Relaxed point defects in N3Ti2Ta2In2 (R-3m)

Each is one defect in a periodic cell, named by the atoms that it adds and removes. Nearby atoms may have rearranged, and its site needn't be the most stable one. Unless it was free, the lattice is the bulk crystal's, which may come from another functional.

One In vacancy (In23N36Ta24Ti24), relaxed in r2SCAN:
107
Lattice="-9.2238 -5.3254 0 -9.2238 5.3254 0 -4.6119 -6.213 -14.9313" pbc="T T T"
N -15.374 -8.878 -14.929
N -12.298 -8.876 -14.929
N -13.834 -6.209 -14.929
N -10.761 -6.215 -14.929
N -4.614 -6.212 -14.929
Ti -13.819 -9.776 -13.678
Ti -18.446 -7.102 -13.669
Ti -15.368 -7.101 -13.681
Ti -12.296 -7.1 -13.67
Ti -9.224 -7.084 -13.68
Ti -19.984 -4.436 -13.683
Ti -16.906 -4.437 -13.684
Ti -13.851 -4.446 -13.68
Ti -10.763 -4.444 -13.685
Ti -7.685 -4.443 -13.683
Ti -15.371 -1.773 -13.673
Ti -12.302 -1.774 -13.685
N -16.901 -7.995 -12.552
N -18.447 -5.315 -12.551
N -10.771 -2.67 -12.554
N -13.842 -7.995 -12.538
N -10.752 -7.992 -12.538
N -21.513 -5.332 -12.531
N -15.381 -5.331 -12.53
N -12.301 -5.317 -12.538
N -9.224 -5.317 -12.532
N -6.148 -5.318 -12.538
N -16.918 -2.666 -12.541
N -13.829 -2.67 -12.539
Ta -12.306 -8.871 -11.307
Ta -16.914 -6.215 -11.328
Ta -13.828 -6.211 -11.306
Ta -10.763 -6.224 -11.306
Ta -7.686 -6.224 -11.306
Ta -18.448 -3.571 -11.294
Ta -15.368 -3.545 -11.306
Ta -12.283 -3.542 -11.295
Ta -9.226 -3.55 -11.329
Ta -6.168 -3.543 -11.295
Ta -13.847 -0.887 -11.306
Ta -10.762 -0.89 -11.327
In -12.297 -7.101 -8.892
In -9.223 -7.111 -8.894
In -16.968 -4.563 -8.899
In -13.828 -4.434 -8.895
In -4.619 -4.435 -8.894
In -10.684 -4.326 -8.9
In -7.763 -4.326 -8.901
In -15.372 -1.776 -8.891
In -12.162 -1.765 -8.898
In -6.284 -1.766 -8.9
In -10.701 0.764 -8.899
In -12.298 -7.099 -6.058
In -16.92 -4.458 -6.062
In -13.831 -4.434 -6.061
In -10.747 -4.419 -6.062
In -7.7 -4.419 -6.062
In -18.449 -1.78 -6.06
In -15.374 -1.775 -6.057
In -12.279 -1.77 -6.06
In -6.171 -1.771 -6.062
In -13.842 0.893 -6.06
In -10.752 0.869 -6.06
In -9.224 -1.773 -6.005
Ta -12.3 -5.322 -3.634
Ta -9.221 -5.32 -3.636
Ta -16.913 -2.66 -3.633
Ta -13.835 -2.666 -3.632
Ta -10.762 -2.663 -3.587
Ta -7.68 -2.664 -3.589
Ta -4.61 -2.662 -3.633
Ta -15.37 0.003 -3.632
Ta -12.294 0 -3.633
Ta -9.223 0.005 -3.588
Ta -6.153 0.001 -3.636
Ta -10.757 2.667 -3.634
N -12.313 -3.558 -2.382
N -9.226 -3.553 -2.376
N -6.132 -3.558 -2.382
N -16.912 -0.89 -2.39
N -13.836 -0.885 -2.39
N -10.765 -0.886 -2.376
N -7.683 -0.885 -2.377
N -4.613 -0.886 -2.39
N -1.536 -0.886 -2.391
N -12.301 1.776 -2.39
N -9.223 1.796 -2.383
N -6.15 1.776 -2.39
Ti -7.69 -4.437 -1.254
Ti -15.372 -1.773 -1.253
Ti -12.301 -1.773 -1.25
Ti -3.075 -1.775 -1.25
Ti -13.842 0.889 -1.254
Ti -10.763 0.886 -1.255
Ti -4.611 0.889 -1.258
Ti -9.227 3.551 -1.252
Ti -10.762 -4.437 -1.247
Ti -9.224 -1.773 -1.234
Ti -6.152 -1.773 -1.247
Ti -7.69 0.887 -1.249
N -4.61 -2.662 -0.001
N -15.372 -0.001 -0.002
N -12.298 0.001 0
N -3.077 -0.003 -0.001
N -10.76 2.666 -0.001
N -7.688 2.665 -0.001
N -4.615 2.661 -0.003
